Relaxed point defects in TaScMnFeSi2 (Pmc21)

Each is one defect in a periodic cell, named by the atoms that it adds and removes. Nearby atoms may have rearranged, and its site needn't be the most stable one. Unless it was free, the lattice is the bulk crystal's, which may come from another functional.

One Sc vacancy (Fe8Mn8Sc7Si16Ta8, net moment 39.5 μB), relaxed in r2SCAN:
47
Lattice="-7.1991 0 -6.4191 -7.1991 0 6.4191 0 7.6156 6.4191" pbc="T T T"
Si -7.201 1.026 -4.813
Mn -7.189 1.464 -2.4
Si -9.013 2.948 -1.767
Si -5.399 2.928 -1.714
Sc -12.598 0.6 -0.318
Sc -9.028 0.605 -0.324
Sc -1.771 0.605 -0.324
Ta -7.21 3.283 0.15
Ta -3.589 3.283 0.15
Ta -10.8 3.259 0.154
Mn -7.2 6.145 0.774
Si -5.399 4.671 1.447
Si -7.102 0.994 1.465
Si -3.697 0.994 1.465
Si -9.002 4.669 1.454
Si -10.796 1.026 1.606
Fe -5.399 2.396 2.234
Fe -12.598 2.396 2.29
Fe -8.955 2.376 2.251
Fe -1.844 2.376 2.251
Sc -9.014 7.03 2.884
Sc -5.399 7.01 2.885
Ta -10.81 4.347 3.368
Ta -7.197 4.37 3.366
Ta -3.601 4.37 3.366
Mn -7.179 1.463 3.938
Mn -3.62 1.463 3.938
Mn -10.809 1.464 4.019
Si -8.985 2.948 4.652
Si -5.399 2.951 4.651
Si -10.801 6.592 4.808
Si -7.177 6.624 4.833
Si -3.621 6.624 4.833
Fe -12.598 5.225 5.473
Fe -8.987 5.222 5.465
Fe -5.399 5.234 5.453
Fe -1.811 5.222 5.465
Ta -7.198 3.259 6.574
Mn -10.797 6.145 7.193
Mn -7.197 6.141 7.184
Mn -3.602 6.141 7.184
Si -8.996 4.669 7.873
Si -5.399 4.665 7.861
Sc -8.984 7.03 9.303
Sc -5.399 7.004 9.308
Ta -7.188 4.347 9.787
Si -7.196 6.592 11.227

One Ta vacancy (Fe8Mn8Sc8Si16Ta7, net moment 38.4 μB), relaxed in r2SCAN:
47
Lattice="-7.1991 0 -6.4191 -7.1991 0 6.4191 0 7.6156 6.4191" pbc="T T T"
Si -7.199 1.032 -4.743
Mn -7.199 1.457 -2.412
Si -9.003 2.927 -1.765
Si -5.395 2.927 -1.765
Sc -12.605 0.624 -0.295
Sc -9.002 0.581 -0.33
Sc -5.397 0.581 -0.33
Sc -1.793 0.624 -0.295
Ta -10.767 3.25 0.141
Ta -3.632 3.25 0.141
Ta -7.199 3.252 0.146
Mn -7.199 6.16 0.765
Si -8.998 4.679 1.444
Si -5.4 4.679 1.444
Si -10.79 1.019 1.593
Si -7.199 1.019 1.582
Si -3.608 1.019 1.593
Fe -12.581 2.386 2.288
Fe -8.998 2.398 2.257
Fe -5.4 2.398 2.257
Fe -1.817 2.386 2.288
Sc -9.012 7.01 2.908
Sc -5.386 7.01 2.908
Ta -10.806 4.341 3.342
Ta -3.592 4.341 3.342
Ta -7.199 4.359 3.333
Mn -10.735 1.466 3.999
Mn -7.199 1.487 3.957
Mn -3.663 1.466 3.999
Si -8.954 2.993 4.708
Si -5.444 2.993 4.708
Si -10.836 6.593 4.811
Si -7.199 6.557 4.815
Si -3.562 6.593 4.811
Fe -12.626 5.215 5.462
Fe -9.042 5.226 5.474
Fe -5.356 5.226 5.474
Fe -1.772 5.215 5.462
Mn -10.786 6.135 7.201
Mn -7.199 6.129 7.204
Mn -3.613 6.135 7.201
Si -8.95 4.581 7.809
Si -5.448 4.581 7.809
Sc -8.991 6.98 9.28
Sc -5.407 6.98 9.28
Ta -7.199 4.354 9.807
Si -7.199 6.633 11.217

One Mn vacancy (Fe8Mn7Sc8Si16Ta8, net moment 34.9 μB), relaxed in r2SCAN:
47
Lattice="-7.1991 0 -6.4191 -7.1991 0 6.4191 0 7.6156 6.4191" pbc="T T T"
Si -7.199 1.029 -4.81
Mn -7.199 1.457 -2.417
Si -9.005 2.931 -1.743
Si -5.393 2.931 -1.743
Sc -12.614 0.621 -0.323
Sc -8.977 0.566 -0.294
Sc -5.421 0.566 -0.294
Sc -1.784 0.621 -0.323
Ta -7.199 3.3 0.141
Ta -10.804 3.268 0.163
Ta -3.595 3.268 0.163
Mn -7.199 6.158 0.769
Si -9.006 4.686 1.457
Si -5.392 4.686 1.457
Si -10.811 1.013 1.593
Si -3.587 1.013 1.593
Si -7.199 1.162 1.63
Fe -12.6 2.408 2.265
Fe -9.053 2.427 2.275
Fe -5.345 2.427 2.275
Fe -1.798 2.408 2.265
Sc -8.988 7.017 2.91
Sc -5.41 7.017 2.91
Ta -10.846 4.357 3.336
Ta -3.552 4.357 3.336
Ta -7.199 4.362 3.366
Mn -10.801 1.466 3.987
Mn -7.199 1.497 4.005
Mn -3.598 1.466 3.987
Si -9.019 2.976 4.655
Si -5.379 2.976 4.655
Si -10.827 6.611 4.798
Si -3.571 6.611 4.798
Si -7.199 6.529 4.854
Fe -12.601 5.22 5.473
Fe -9.041 5.229 5.487
Fe -5.358 5.229 5.487
Fe -1.797 5.22 5.473
Ta -7.199 3.265 6.565
Mn -10.801 6.147 7.189
Mn -3.597 6.147 7.189
Si -8.934 4.721 7.831
Si -5.464 4.721 7.831
Sc -8.965 7.04 9.269
Sc -5.433 7.04 9.269
Ta -7.199 4.321 9.798
Si -7.199 6.596 11.205

One Fe vacancy (Fe7Mn8Sc8Si16Ta8, net moment 35.3 μB), relaxed in r2SCAN:
47
Lattice="-7.1991 0 -6.4191 -7.1991 0 6.4191 0 7.6156 6.4191" pbc="T T T"
Si -7.205 1.024 -4.805
Mn -7.178 1.479 -2.426
Si -9.004 2.941 -1.758
Si -5.399 3.046 -1.743
Sc -12.598 0.596 -0.303
Sc -9.006 0.596 -0.327
Sc -5.399 0.615 -0.339
Sc -1.792 0.596 -0.327
Ta -10.803 3.252 0.151
Ta -7.209 3.265 0.165
Ta -3.589 3.265 0.165
Mn -7.235 6.156 0.811
Si -9.007 4.669 1.447
Si -5.399 4.684 1.406
Si -10.793 1.024 1.615
Si -7.193 1.015 1.59
Si -3.606 1.015 1.59
Fe -12.598 2.398 2.277
Fe -8.983 2.4 2.262
Fe -5.399 2.401 2.261
Fe -1.815 2.4 2.262
Sc -9.028 7.017 2.923
Sc -5.399 7.005 2.885
Ta -10.764 4.33 3.323
Ta -7.197 4.362 3.365
Ta -3.602 4.362 3.365
Mn -10.82 1.479 3.993
Mn -7.192 1.464 3.982
Mn -3.606 1.464 3.982
Si -8.994 2.941 4.661
Si -5.399 2.949 4.657
Si -7.202 6.593 4.81
Si -3.597 6.593 4.81
Si -10.864 6.514 4.851
Fe -9.001 5.211 5.477
Fe -5.399 5.219 5.478
Fe -1.798 5.211 5.477
Ta -7.195 3.252 6.57
Mn -7.204 6.147 7.188
Mn -3.594 6.147 7.188
Mn -10.763 6.156 7.23
Si -8.99 4.669 7.866
Si -5.399 4.667 7.873
Sc -8.97 7.017 9.342
Sc -5.399 7.006 9.305
Ta -7.233 4.33 9.742
Si -7.134 6.514 11.27

One Si vacancy (Fe8Mn8Sc8Si15Ta8, net moment 38.7 μB), relaxed in r2SCAN:
47
Lattice="-7.1991 0 -6.4191 -7.1991 0 6.4191 0 7.6156 6.4191" pbc="T T T"
Si -7.199 1.03 -4.823
Mn -7.199 1.473 -2.443
Si -9.007 2.937 -1.756
Si -5.391 2.937 -1.756
Sc -12.633 0.606 -0.345
Sc -9.002 0.598 -0.323
Sc -5.396 0.598 -0.323
Sc -1.765 0.606 -0.345
Ta -10.801 3.247 0.172
Ta -3.597 3.247 0.172
Ta -7.199 3.268 0.16
Mn -7.199 6.172 0.776
Si -9.001 4.669 1.446
Si -5.397 4.669 1.446
Si -10.8 0.987 1.594
Si -7.199 1.008 1.607
Si -3.598 0.987 1.594
Fe -12.586 2.394 2.258
Fe -9.021 2.399 2.258
Fe -5.377 2.399 2.258
Fe -1.812 2.394 2.258
Sc -9.005 7.014 2.91
Sc -5.393 7.014 2.91
Ta -10.815 4.372 3.364
Ta -7.199 4.386 3.366
Ta -3.583 4.372 3.364
Mn -7.199 1.591 3.944
Mn -10.787 1.472 3.977
Mn -3.611 1.472 3.977
Si -9.016 2.98 4.659
Si -5.383 2.98 4.659
Si -10.845 6.598 4.819
Si -7.199 6.603 4.825
Si -3.553 6.598 4.819
Fe -12.767 5.26 5.418
Fe -1.631 5.26 5.418
Fe -9.015 5.235 5.485
Fe -5.383 5.235 5.485
Ta -7.199 3.262 6.563
Mn -10.81 6.147 7.2
Mn -3.588 6.147 7.2
Mn -7.199 6.151 7.22
Si -8.998 4.678 7.868
Si -5.401 4.678 7.868
Sc -8.934 7.004 9.364
Sc -5.464 7.004 9.364
Ta -7.199 4.308 9.776
